Relaxed structures from a DFT study of interstitial O near the interface of amorphous HfO2 on amorphous InGaZnO4

They can include metastable forms and reference structures, such as a clean host or a free molecule. Learned potentials proposed many of the starting structures, and made any amorphous part.

A periodic cell (Ga20Hf40In20O161Zn20), relaxed in r2SCAN:
261
Lattice="11 0 0 0 11 0 0 0 26.3517" pbc="T T T"
O 7.913 1.006 0.052
O 6.08 8.399 0.072
In 1.728 9.329 0.216
O 4.359 5.738 0.441
O 5.161 0.114 0.508
Ga 0.883 4.354 0.716
O 3.441 8.285 0.694
In 9.535 2.198 0.879
O 10.411 5.633 0.923
Zn 5.234 2.054 1.005
O 0.211 7.993 1.098
O 7.638 9.765 1.54
Zn 6.99 7.509 1.587
O 7.191 5.435 1.676
In 4.835 9.581 1.842
O 0.749 10.313 1.841
In 1.889 1.054 1.926
In 9.709 9.585 1.854
Zn 7.273 0.601 2.045
O 0.75 2.851 1.98
O 1.852 5.369 1.998
O 3.665 2.166 2.215
Ga 8.996 5.529 2.246
In 3.632 6.618 2.231
O 6.646 2.438 2.341
O 8.797 7.47 2.313
Ga 0.635 6.772 2.445
O 9.26 0.875 2.638
O 9.231 3.682 2.648
O 5.374 7.761 2.78
Zn 2.956 3.79 2.902
Zn 6.194 4.225 2.882
O 3.198 10.45 2.861
O 1.961 7.83 3.13
O 5.856 10.879 3.394
O 4.517 4.894 3.465
Ga 1.596 9.619 3.58
Zn 4.232 0.943 3.726
O 10.464 5.947 3.656
Zn 8.141 2.461 3.833
In 0.11 3.863 3.792
O 10.348 9.316 3.924
O 1.224 0.637 4.1
O 7.671 6.006 4.528
In 9.138 7.622 4.519
In 10.193 0.405 4.592
O 2.001 4.009 4.593
In 5.801 7.206 4.756
Ga 6.846 10.4 4.839
O 3.681 6.838 4.937
O 6.771 3.284 5.022
O 7.305 8.673 4.988
O 8.171 0.702 5.226
O 10.205 2.653 5.199
O 3.736 1.74 5.402
O 2.054 9.441 5.444
In 3.655 4.822 5.554
Ga 7.267 4.823 5.88
In 2.018 0.636 6.097
Zn 5.427 2.181 6.061
Ga 3 8.02 6.123
O 5.972 0.106 6.32
O 5.642 5.617 6.315
O 9.921 7.539 6.479
O 10.959 10.763 6.497
O 4.76 8.482 6.708
Zn 0.398 8.818 6.768
Ga 10.633 3.069 6.945
Ga 7.731 0.999 7.083
O 0.076 4.783 7.425
O 8.337 4.909 7.385
O 1.828 7.438 7.401
Ga 4.877 10.157 7.465
O 0.997 1.94 7.619
O 3.284 4.496 7.577
Ga 9.764 6.113 7.582
O 6.457 2.269 7.697
Zn 5.553 6.971 7.728
O 3.14 10.734 7.714
O 9.187 2.186 7.767
Zn 1.746 5.616 8.089
O 8.452 10.612 8.062
In 10.396 0.404 8.44
O 7.191 7.274 8.69
O 0.602 9.548 8.832
In 7.786 3.486 8.915
O 5.745 10.425 9.037
Zn 2.01 2.285 9.184
O 4.492 6.453 9.245
In 7.55 9.202 9.245
Ga 4.191 4.542 9.265
O 10.257 6.676 9.327
Ga 2.383 10.01 9.267
Zn 5.477 1.391 9.447
O 3.924 2.684 9.572
O 6.086 4.495 10.014
O 3.634 8.916 10.038
O 2.395 5.385 10.11
Ga 10.898 8.338 10.056
O 2.137 0.475 10.3
O 7.147 1.984 10.266
O 10.085 0.936 10.407
Ga 3.143 7.137 10.54
O 9.006 3.975 10.588
In 6.309 6.614 10.564
O 9.274 9.04 10.577
Ga 9.625 5.697 10.778
O 1.333 2.762 10.968
O 1.38 7.892 11.07
O 6.494 8.779 11.082
Ga 4.921 9.827 11.146
O 5.04 0.66 11.321
In 8.289 0.676 11.336
Zn 0.627 0.587 11.569
In 3.376 1.845 11.593
Ga 1.7 4.418 11.649
O 8.175 6.437 11.617
Zn 6.754 3.381 11.691
O 10.991 5.215 11.912
O 4.522 6.738 11.858
O 3.475 3.921 12.192
In 9.858 3.235 12.446
In 8.572 8.451 12.512
O 0.251 9.923 12.568
O 4.272 9.411 12.841
O 7.888 2.182 12.873
Ga 4.448 5.254 12.902
Ga 1.038 8.296 12.96
O 8.026 10.509 12.981
O 10.72 1.529 13.187
O 6.19 4.562 13.158
O 2.6 1.004 13.329
O 2.014 6.671 13.441
O 10.373 7.465 13.374
O 1.117 3.879 13.606
Zn 7.783 5.813 13.723
Zn 5.568 8.35 13.668
O 7.252 7.643 13.851
Zn 10.198 10.691 13.931
O 9.364 4.586 13.997
Hf 0.221 5.711 14.138
Zn 3.245 10.31 14.152
Hf 1.364 2.08 14.471
Hf 7.335 0.972 14.57
O 4.269 5.523 14.743
O 1.845 8.838 14.728
O 5.561 2.258 15.011
Hf 3.014 7.159 15.287
O 8.855 10.865 15.346
Hf 5.685 4.227 15.371
O 4.73 8.246 15.444
O 0.569 0.288 15.502
O 8.325 2.351 15.707
O 7.345 5.246 15.718
O 5.979 10.831 15.65
O 1.626 5.672 15.808
O 2.782 2.589 15.871
O 10.998 2.772 15.934
O 10.174 5.962 15.93
O 3.204 10.76 16.048
Hf 9.186 4.218 16.212
Hf 9.889 1.122 16.538
Hf 4.448 1.238 16.466
Hf 1.289 9.716 16.691
O 7.576 7.834 16.825
Hf 5.996 9.124 16.914
O 2.408 7.827 17.148
O 10.797 8.222 17.092
O 5.474 4.293 17.311
Hf 0.569 6.368 17.432
Hf 1.661 3.275 17.514
O 10.788 4.27 17.718
O 10.344 10.551 17.749
O 5.804 1.482 17.94
Hf 6.861 6.155 17.881
O 8.274 4.564 17.987
O 5.218 7.49 17.962
Hf 9.03 8.679 18.11
O 7.538 10.07 18.21
O 9.277 1.884 18.308
O 3.422 2.306 18.29
O 2.147 10.222 18.375
O 1.99 5.08 18.529
O 4.923 10.013 18.473
O 0.961 1.841 18.656
Hf 3.581 8.468 19.013
Hf 5.203 3.165 19.09
O 8.126 7.126 19.175
O 10.552 6.192 19.323
Hf 9.694 3.669 19.357
O 4.327 5.274 19.449
Hf 6.334 0.251 19.639
Hf 9.926 0.366 19.64
Hf 2.604 0.78 19.683
O 5.798 5.407 19.651
O 1.718 7.736 19.704
O 10.055 9.102 19.869
O 6.948 2.402 19.994
O 4.582 1.233 20.323
Hf 1.34 5.763 20.348
O 8.196 0.003 20.617
O 8.548 4.688 20.633
O 3.019 9.908 20.615
O 0.688 0.181 20.694
O 0.341 4.046 20.706
O 4.332 7.691 20.723
O 9.806 2.078 20.778
Hf 9.221 6.598 20.948
Hf 0.858 9.089 21.037
O 5.017 3.644 21.108
O 2.375 2.179 21.278
O 6.024 10.008 21.436
Hf 4.637 5.76 21.63
Hf 7.147 3.534 21.678
O 0.156 7.046 21.729
Hf 0.471 2.252 21.849
O 7.924 7.871 21.796
O 2.527 5.885 21.958
O 6.527 5.368 22.285
Hf 4.221 9.226 22.261
Hf 7.937 9.81 22.293
Hf 4.148 2.255 22.384
O 10.123 9.598 22.505
O 2.124 8.655 22.6
O 4.019 0.214 22.864
O 9.012 5.806 22.913
O 6.141 2.251 22.96
O 5.084 7.433 23.136
O 8.533 3.079 23.177
O 4.089 4.286 23.223
O 0.693 0.824 23.441
O 0.357 3.384 23.507
Hf 1.523 6.947 23.451
Hf 7.27 6.79 23.586
O 8.566 0.216 23.896
O 7.345 8.819 24.061
O 3.288 2.11 24.344
Hf 9.664 4.411 24.299
Hf 10.419 10.444 24.322
O 6.141 0.26 24.613
Hf 7.369 1.954 24.569
O 0.099 6.013 24.61
O 3.935 9.273 24.558
O 2.947 6.337 24.688
Hf 4.139 0.228 24.918
O 5.902 5.848 24.89
O 0.617 8.629 24.852
Hf 1.208 2.073 25.016
Hf 4.016 4.345 25.192
O 8.472 6.337 25.318
Hf 4.564 7.411 25.343
O 8.291 3.546 25.648
O 5.592 3.087 25.746
Hf 7.294 9.998 25.79
O 10.784 0.831 25.879
O 10.762 3.379 25.912
Hf 10.157 7.278 25.854
O 9.322 9.279 25.868
O 2.276 3.692 26.021
O 2.373 0.397 26.133
Zn 6.9 4.82 26.217

A periodic cell (Ga20Hf40In20O161Zn20, charge +2), relaxed in r2SCAN:
261
Lattice="11 0 0 0 11 0 0 0 26.3517" pbc="T T T"
O 7.877 1.005 0.029
O 6.074 8.351 0.084
In 1.732 9.27 0.276
O 4.39 5.679 0.447
O 5.179 0.052 0.457
Ga 0.854 4.324 0.74
O 3.459 8.235 0.686
In 9.496 2.164 0.91
O 10.337 5.554 0.885
Zn 5.24 1.997 1.014
O 0.225 7.921 1.127
O 7.606 9.76 1.526
Zn 6.99 7.502 1.619
O 7.182 5.42 1.708
In 4.844 9.556 1.842
O 0.74 10.276 1.846
In 1.871 1.027 1.927
In 9.69 9.57 1.87
O 0.761 2.838 2.003
O 1.84 5.366 1.983
Zn 7.272 0.581 2.065
O 3.66 2.131 2.189
O 6.666 2.419 2.307
Ga 8.989 5.502 2.273
In 3.649 6.574 2.252
O 8.811 7.46 2.276
Ga 0.668 6.765 2.505
O 9.27 0.814 2.618
O 9.226 3.645 2.668
O 5.371 7.741 2.787
O 3.195 10.428 2.831
Zn 2.938 3.743 2.902
Zn 6.194 4.185 2.918
O 1.997 7.828 3.143
O 4.496 4.855 3.447
O 5.84 10.867 3.38
O 10.459 5.926 3.649
Ga 1.604 9.61 3.595
Zn 4.211 0.916 3.724
In 0.106 3.841 3.811
Zn 8.142 2.441 3.863
O 10.355 9.294 3.925
O 1.233 0.613 4.094
O 7.685 6.014 4.513
In 9.144 7.62 4.522
In 10.2 0.387 4.592
O 1.997 4.008 4.59
In 5.806 7.222 4.768
Ga 6.85 10.405 4.82
O 3.687 6.814 4.929
O 6.742 3.308 4.974
O 7.319 8.682 4.963
O 8.173 0.716 5.199
O 10.208 2.624 5.206
O 3.723 1.733 5.386
O 2.071 9.433 5.45
In 3.667 4.801 5.543
Ga 7.271 4.826 5.859
Zn 5.41 2.186 6.05
In 2.023 0.627 6.107
Ga 3.012 8.001 6.115
O 5.971 0.124 6.28
O 5.649 5.616 6.301
O 9.947 7.537 6.469
O 10.973 10.749 6.482
O 4.778 8.488 6.663
Zn 0.427 8.808 6.77
Ga 10.638 3.055 6.951
Ga 7.723 1.002 7.071
O 0.081 4.772 7.409
O 8.336 4.918 7.364
O 1.85 7.419 7.403
Ga 4.89 10.165 7.425
O 1.005 1.93 7.628
O 3.293 4.435 7.561
Ga 9.775 6.104 7.557
O 6.457 2.284 7.658
Zn 5.565 6.98 7.698
O 3.156 10.723 7.724
O 9.182 2.188 7.764
Zn 1.762 5.584 8.048
O 8.462 10.614 8.035
In 10.408 0.393 8.41
O 7.173 7.308 8.691
O 0.651 9.565 8.831
In 7.76 3.488 8.872
O 5.765 10.442 8.98
Zn 2.022 2.29 9.195
Ga 4.202 4.537 9.234
O 4.447 6.472 9.17
In 7.527 9.238 9.238
O 10.221 6.682 9.306
Ga 2.434 10.035 9.307
Zn 5.437 1.319 9.496
O 3.941 2.676 9.621
O 6.072 4.534 9.973
Ga 10.893 8.34 10.001
O 2.387 5.364 10.075
O 7.097 1.994 10.247
O 3.637 8.951 10.184
O 2.175 0.511 10.319
O 10.107 0.962 10.36
In 6.267 6.656 10.528
Ga 3.117 7.129 10.469
O 9.285 9.066 10.548
O 8.926 4.004 10.598
Ga 9.575 5.725 10.755
O 1.3 2.776 10.974
O 1.356 7.868 11.028
O 6.516 8.799 11.119
In 8.312 0.713 11.26
O 5.014 0.57 11.412
Ga 4.905 9.728 11.397
Zn 0.637 0.642 11.533
In 3.4 1.863 11.63
Zn 6.811 3.456 11.622
Ga 1.684 4.438 11.613
O 8.128 6.461 11.616
O 4.483 6.742 11.764
O 10.964 5.249 11.88
O 3.432 3.943 12.235
In 9.887 3.287 12.418
In 8.526 8.47 12.452
O 0.368 9.998 12.595
O 7.933 2.233 12.813
Ga 4.442 5.306 12.836
Ga 1.048 8.335 12.897
O 8.1 10.552 12.921
O 10.704 1.543 13.131
O 6.188 4.58 13.122
O 4.388 9.317 13.152
O 10.374 7.532 13.321
O 2.59 1.095 13.388
O 2.004 6.753 13.444
O 1.045 3.947 13.615
Zn 7.721 5.873 13.664
O 7.337 7.707 13.946
Zn 10.168 10.709 13.872
O 9.294 4.676 13.958
Hf 0.196 5.8 14.096
Zn 5.921 8.864 14.19
Zn 3.197 10.418 14.159
Hf 7.342 1.055 14.437
Hf 1.256 2.135 14.473
O 4.301 5.599 14.669
O 5.527 2.181 14.812
O 1.899 8.899 14.794
Hf 5.66 4.181 15.258
Hf 3 7.176 15.272
O 6.096 10.614 15.321
O 8.831 10.89 15.312
O 0.56 0.337 15.532
O 8.158 2.369 15.726
O 10.7 2.751 15.719
O 7.238 5.209 15.848
O 1.679 5.781 15.788
O 2.606 2.669 15.931
O 10.213 6.001 15.909
O 4.868 8.291 15.973
Hf 9.231 4.208 16.079
O 3.289 10.871 16.076
Hf 4.372 1.485 16.443
Hf 9.82 1.117 16.521
O 4.929 6.941 16.706
Hf 1.317 9.792 16.698
O 5.02 3.599 17.016
O 7.461 8.179 17.04
O 10.827 8.257 17.114
O 2.406 7.877 17.19
Hf 6.265 9.801 17.172
Hf 0.63 6.41 17.441
O 0.053 4.279 17.554
Hf 1.908 3.411 17.688
O 5.759 0.929 17.812
O 10.434 10.615 17.802
O 8.55 4.651 17.907
Hf 7.101 6.104 17.906
O 4.994 7.172 18.07
Hf 9.139 8.756 18.142
O 9.318 1.969 18.295
O 3.46 2.153 18.351
O 2.238 10.282 18.377
O 7.842 10.392 18.415
O 2.201 5.235 18.614
O 0.997 2.088 18.829
O 5.141 9.692 18.849
Hf 5.257 3.159 19.117
O 6.071 4.977 19.105
Hf 3.409 8.512 19.075
O 8.28 7.145 19.161
Hf 9.97 3.728 19.253
O 10.624 6.058 19.302
Hf 9.713 0.426 19.663
O 1.557 7.818 19.74
Hf 2.526 0.816 19.751
Hf 6.253 0.186 19.959
O 9.957 9.135 19.957
O 6.845 2.348 20.085
O 4.555 1.23 20.423
Hf 1.391 5.815 20.425
O 8.667 4.654 20.471
O 4.16 7.458 20.647
O 0.533 0.2 20.656
O 2.95 9.904 20.675
O 9.705 2.188 20.779
O 4.313 3.882 20.752
O 0.453 4.062 20.76
O 8.126 0.077 20.891
Hf 9.259 6.531 20.94
Hf 0.73 9.146 21.139
O 2.295 2.05 21.41
O 5.989 9.889 21.563
Hf 7.535 3.474 21.683
Hf 4.553 5.719 21.782
O 0.108 7.013 21.768
O 7.949 7.759 21.831
Hf 0.392 2.248 21.902
O 6.496 5.197 22.121
O 2.465 5.873 22.098
Hf 4.129 9.213 22.331
Hf 4.121 2.314 22.355
Hf 7.962 9.699 22.415
O 2.061 8.652 22.646
O 10.118 9.513 22.588
O 6.148 2.382 22.823
O 8.918 5.545 22.838
O 3.996 0.201 22.861
O 5.064 7.354 23.112
O 4.12 4.258 23.246
O 8.654 2.876 23.265
O 0.608 0.797 23.461
O 0.379 3.379 23.548
Hf 7.24 6.666 23.539
Hf 1.473 6.95 23.548
O 8.524 0.048 24.001
O 7.289 8.686 24.099
O 3.261 2.094 24.313
Hf 9.66 4.372 24.385
Hf 10.402 10.401 24.426
O 6.113 0.265 24.549
O 3.959 9.236 24.523
Hf 7.265 1.969 24.597
O 0.034 5.99 24.628
O 2.927 6.324 24.738
Hf 4.113 0.22 24.907
O 5.873 5.768 24.851
O 0.594 8.584 24.918
Hf 1.192 2.031 25.029
Hf 3.997 4.306 25.239
O 8.455 6.275 25.242
Hf 4.579 7.378 25.36
O 5.554 2.994 25.703
O 8.222 3.553 25.653
Hf 7.262 9.986 25.784
O 10.779 0.778 25.93
O 10.732 3.306 25.942
Hf 10.107 7.236 25.921
O 9.288 9.22 25.923
O 2.246 3.663 26.031
O 2.364 0.354 26.116
Zn 6.892 4.861 26.25

A periodic cell (Ga20Hf40In20O161Zn20), relaxed in r2SCAN:
261
Lattice="11 0 0 0 11 0 0 0 26.3517" pbc="T T T"
O 7.811 1.034 0.062
O 6.001 8.38 0.117
In 1.689 9.302 0.234
O 5.147 0.07 0.462
O 4.334 5.701 0.451
Ga 0.825 4.333 0.734
O 3.397 8.257 0.695
In 9.465 2.166 0.889
O 10.332 5.591 0.922
Zn 5.211 2.009 1.005
O 0.185 7.957 1.125
O 7.584 9.764 1.545
Zn 6.965 7.53 1.619
O 7.154 5.439 1.718
In 4.811 9.558 1.827
In 1.857 1.041 1.91
In 9.67 9.578 1.868
O 0.724 10.292 1.853
O 0.737 2.846 2.004
O 1.812 5.363 1.996
Zn 7.236 0.587 2.071
O 3.636 2.149 2.199
In 3.615 6.594 2.241
O 6.608 2.419 2.348
Ga 8.959 5.52 2.295
O 8.779 7.471 2.31
Ga 0.628 6.771 2.478
O 9.237 0.848 2.638
O 9.202 3.663 2.672
O 5.342 7.75 2.801
O 3.185 10.444 2.837
Zn 2.918 3.765 2.905
Zn 6.165 4.199 2.903
O 1.959 7.821 3.153
O 5.828 10.861 3.407
O 4.481 4.867 3.464
Ga 1.6 9.614 3.586
Zn 4.213 0.939 3.716
O 10.445 5.94 3.664
Zn 8.122 2.441 3.845
In 0.093 3.856 3.804
O 10.332 9.314 3.933
O 1.23 0.623 4.099
O 7.689 6.007 4.519
In 9.14 7.628 4.538
In 10.202 0.4 4.602
O 1.984 4.009 4.604
In 5.803 7.207 4.767
Ga 6.842 10.4 4.842
O 3.684 6.82 4.948
O 6.764 3.297 5.011
O 7.308 8.675 4.989
O 8.178 0.702 5.223
O 10.227 2.633 5.216
O 3.75 1.751 5.394
O 2.081 9.439 5.444
In 3.659 4.804 5.553
Ga 7.29 4.825 5.877
In 2.043 0.631 6.094
Zn 5.441 2.173 6.074
Ga 3.022 8.014 6.128
O 5.991 0.11 6.329
O 5.669 5.62 6.312
O 9.953 7.541 6.482
O 10.989 10.754 6.499
O 4.789 8.474 6.701
Zn 0.428 8.812 6.789
Ga 10.681 3.066 6.954
Ga 7.767 0.992 7.09
O 0.114 4.781 7.436
O 8.383 4.911 7.365
O 1.859 7.438 7.414
Ga 4.913 10.142 7.474
O 1.044 1.933 7.625
O 3.317 4.484 7.577
Ga 9.806 6.118 7.59
O 6.504 2.276 7.686
Zn 5.606 6.976 7.726
O 3.179 10.734 7.703
O 9.233 2.176 7.766
Zn 1.785 5.613 8.102
O 8.501 10.608 8.065
In 10.445 0.403 8.439
O 7.255 7.282 8.675
In 7.854 3.489 8.903
O 0.655 9.551 8.853
O 5.803 10.418 9.029
Zn 2.084 2.271 9.184
O 4.558 6.436 9.239
Ga 4.253 4.527 9.254
O 10.328 6.7 9.325
In 7.616 9.201 9.265
Ga 2.436 10.01 9.261
Zn 5.551 1.392 9.437
O 3.99 2.671 9.557
O 6.162 4.488 9.987
O 3.705 8.911 9.986
O 2.45 5.391 10.098
Ga 10.977 8.347 10.103
O 7.24 1.962 10.243
O 2.237 0.472 10.308
O 10.178 0.931 10.405
In 6.392 6.604 10.546
Ga 3.206 7.146 10.515
O 9.101 3.985 10.554
O 9.346 9.056 10.613
Ga 9.707 5.706 10.769
O 1.377 2.75 10.961
O 1.469 7.888 11.103
O 6.543 8.777 11.083
Ga 4.968 9.836 11.123
O 5.141 0.663 11.302
In 8.383 0.655 11.322
Zn 0.723 0.599 11.562
In 3.47 1.812 11.614
Ga 1.772 4.403 11.626
O 8.259 6.455 11.599
Zn 6.862 3.356 11.664
O 4.595 6.766 11.838
O 0.076 5.235 11.906
O 3.567 3.905 12.098
In 9.986 3.24 12.415
In 8.666 8.452 12.562
O 0.423 9.943 12.593
O 8.068 2.209 12.813
Ga 4.518 5.241 12.815
O 4.277 9.424 12.798
Ga 1.187 8.324 13.031
O 8.147 10.514 12.995
O 6.273 4.574 13.07
O 10.867 1.543 13.187
O 2.754 0.994 13.39
O 10.484 7.498 13.377
Zn 5.582 8.274 13.505
O 1.249 3.918 13.573
O 2.112 6.714 13.55
Zn 7.846 5.798 13.668
O 7.277 7.613 13.821
O 9.44 4.614 13.966
Zn 10.416 10.712 13.969
Hf 0.323 5.729 14.138
Zn 3.393 10.287 14.281
Hf 7.565 1.001 14.537
Hf 1.495 2.113 14.463
O 4.286 5.463 14.625
O 5.762 2.248 14.791
O 1.931 8.861 14.867
Hf 5.729 4.205 15.258
O 4.719 8.363 15.303
Hf 3.144 7.052 15.437
O 9.122 10.926 15.356
O 0.789 0.327 15.598
O 8.504 2.375 15.698
O 7.344 5.23 15.729
O 6.323 10.95 15.723
O 2.887 2.618 15.856
O 0.122 2.833 15.881
O 1.689 5.597 15.9
O 10.242 6.024 15.885
Hf 9.257 4.262 16.153
O 3.743 10.764 16.162
Hf 4.685 1.482 16.457
Hf 10.086 1.194 16.61
Hf 1.197 9.65 16.749
Hf 5.711 9.335 16.758
O 7.353 8.197 16.907
O 5.252 3.645 17.05
O 4.728 6.356 16.982
O 2.337 7.828 17.236
O 10.722 8.235 17.151
Hf 1.778 3.376 17.465
Hf 0.575 6.391 17.468
O 10.865 4.322 17.648
O 10.395 10.582 17.848
O 8.336 4.632 17.911
Hf 6.814 6.08 17.885
O 4.949 7.502 17.884
O 5.784 1.313 18.102
Hf 8.926 8.788 18.105
O 9.272 1.995 18.294
O 2.2 10.258 18.324
O 3.387 2.32 18.353
O 0.95 1.922 18.52
O 2.049 5.159 18.617
O 7.88 10.43 18.616
O 5.08 9.776 18.695
Hf 5.198 3.173 19.129
O 8.059 7.17 19.09
Hf 3.368 8.537 19.091
Hf 9.77 3.795 19.301
O 5.857 5.133 19.288
O 10.516 6.088 19.317
Hf 9.537 0.447 19.642
Hf 2.476 0.865 19.636
O 1.519 7.788 19.749
Hf 6.215 0.19 19.838
O 9.854 8.868 19.99
O 6.799 2.465 20.19
O 4.486 1.258 20.413
Hf 1.278 5.763 20.411
O 8.553 4.787 20.52
O 0.388 0.179 20.605
O 2.892 9.942 20.637
O 0.362 4 20.719
O 4.131 7.544 20.687
O 9.592 2.221 20.772
O 4.186 3.867 20.798
Hf 9.156 6.715 20.847
O 8.03 0.149 20.986
Hf 0.63 9.133 21.092
O 2.187 2.01 21.346
O 5.897 9.883 21.531
Hf 7.466 3.546 21.733
Hf 4.506 5.719 21.689
O 0.027 6.995 21.782
Hf 0.295 2.206 21.869
O 7.816 7.807 21.857
O 2.414 5.9 22.052
O 6.404 5.238 22.179
Hf 4.045 2.327 22.304
Hf 4.063 9.221 22.291
Hf 7.818 9.751 22.433
O 1.972 8.675 22.617
O 10.013 9.526 22.587
O 3.937 0.216 22.851
O 6.065 2.442 22.886
O 8.825 5.575 22.883
O 4.98 7.376 23.132
O 4.046 4.295 23.239
O 8.611 2.864 23.277
O 0.543 0.79 23.455
O 0.313 3.369 23.522
Hf 7.165 6.693 23.547
Hf 1.415 6.962 23.496
O 8.452 0.069 24.042
O 7.198 8.712 24.142
O 3.176 2.108 24.282
Hf 9.609 4.385 24.35
Hf 10.335 10.401 24.4
O 6.059 0.273 24.546
O 3.869 9.266 24.537
Hf 7.205 1.991 24.592
O 10.984 6.002 24.621
O 2.856 6.355 24.74
Hf 4.06 0.248 24.875
O 5.81 5.788 24.869
O 0.535 8.603 24.906
Hf 1.135 2.054 25.002
Hf 3.958 4.328 25.212
O 8.389 6.327 25.299
Hf 4.507 7.404 25.336
O 8.169 3.582 25.644
O 5.489 2.997 25.703
Hf 7.209 10.007 25.796
O 10.728 0.796 25.925
O 10.687 3.337 25.942
Hf 10.07 7.249 25.912
O 9.242 9.235 25.934
O 2.204 3.675 26.019
O 2.323 0.383 26.12
Zn 6.883 4.925 26.241
